Relaxed structures: AlOCl on SnSe2

In the stack, the two sheets are strained by up to about 3% to share a cell.

The stack (Al26Cl26O26Se24Sn12), relaxed in r2SCAN+rVV10:
114
Lattice="11.3656 0 0 0.0109 13.1413 0 0 0 25.6127" pbc="T T F"
Se 0.001 2.189 6.989
Se 3.79 2.19 6.989
Se 7.579 2.19 6.991
Se 1.898 5.476 6.99
Se 5.688 5.476 6.99
Se 9.476 5.476 6.99
Se 0.008 8.76 6.991
Se 3.796 8.761 6.991
Se 7.586 8.761 6.992
Se 1.904 12.045 6.99
Se 5.693 12.046 6.991
Se 9.482 12.046 6.991
Sn 0 0 8.58
Sn 3.788 0 8.579
Sn 7.578 -0.001 8.582
Sn 1.896 3.286 8.576
Sn 5.686 3.285 8.578
Sn 9.474 3.285 8.578
Sn 0.005 6.571 8.581
Sn 3.794 6.571 8.58
Sn 7.583 6.57 8.582
Sn 1.902 9.857 8.58
Sn 5.691 9.856 8.581
Sn 9.48 9.857 8.581
Se 1.89 1.093 10.16
Se 5.681 1.101 10.165
Se 9.469 1.093 10.169
Se 0.005 4.374 10.163
Se 3.796 4.381 10.159
Se 7.583 4.382 10.168
Se 1.905 7.662 10.168
Se 5.693 7.667 10.171
Se 9.48 7.663 10.173
Se 11.372 10.949 10.172
Se 3.795 10.953 10.17
Se 7.585 10.953 10.175
Cl 5.994 0.164 13.634
Cl 2.502 1.182 13.639
Cl 10.367 2.194 13.629
Cl 6.867 3.199 13.629
Cl 3.368 4.212 13.64
Cl 11.242 5.229 13.636
Cl 7.746 6.236 13.626
Cl 4.246 7.244 13.629
Cl 0.751 8.26 13.631
Cl 8.623 9.269 13.628
Cl 5.129 10.276 13.63
Cl 1.633 11.292 13.628
Cl 9.501 12.3 13.625
Al 9.928 0.675 15.301
Al 6.431 1.686 15.303
Al 2.935 2.697 15.305
Al 10.805 3.707 15.302
Al 7.308 4.72 15.301
Al 3.812 5.73 15.302
Al 0.315 6.741 15.302
Al 8.185 7.752 15.3
Al 4.689 8.762 15.301
Al 1.192 9.774 15.301
Al 9.061 10.784 15.3
Al 5.566 11.793 15.302
Al 2.069 12.806 15.303
O 0.309 0.17 15.735
O 8.18 1.182 15.735
O 4.684 2.191 15.736
O 1.187 3.202 15.736
O 9.056 4.214 15.734
O 5.56 5.224 15.734
O 2.063 6.236 15.735
O 9.932 7.246 15.735
O 6.436 8.257 15.735
O 2.94 9.267 15.735
O 10.81 10.278 15.735
O 7.313 11.289 15.735
O 3.818 12.3 15.735
O 5.993 0.17 16.501
O 2.496 1.181 16.502
O 10.366 2.192 16.5
O 6.87 3.203 16.5
O 3.374 4.214 16.502
O 11.243 5.224 16.501
O 7.747 6.236 16.499
O 4.251 7.246 16.5
O 0.753 8.257 16.501
O 8.623 9.268 16.5
O 5.127 10.278 16.5
O 1.631 11.29 16.499
O 9.5 12.3 16.498
Al 4.245 0.675 16.934
Al 0.748 1.686 16.935
Al 8.618 2.698 16.934
Al 5.122 3.708 16.934
Al 1.626 4.72 16.934
Al 9.495 5.73 16.933
Al 5.998 6.74 16.934
Al 2.502 7.752 16.934
Al 10.371 8.762 16.933
Al 6.876 9.774 16.934
Al 3.379 10.784 16.933
Al 11.248 11.794 16.934
Al 7.752 12.807 16.934
Cl 0.31 0.17 18.604
Cl 8.18 1.181 18.605
Cl 4.683 2.191 18.604
Cl 1.187 3.203 18.605
Cl 9.055 4.215 18.603
Cl 5.56 5.224 18.604
Cl 2.063 6.236 18.604
Cl 9.933 7.246 18.604
Cl 6.436 8.257 18.604
Cl 2.94 9.268 18.603
Cl 10.81 10.279 18.605
Cl 7.314 11.29 18.604
Cl 3.818 12.3 18.604
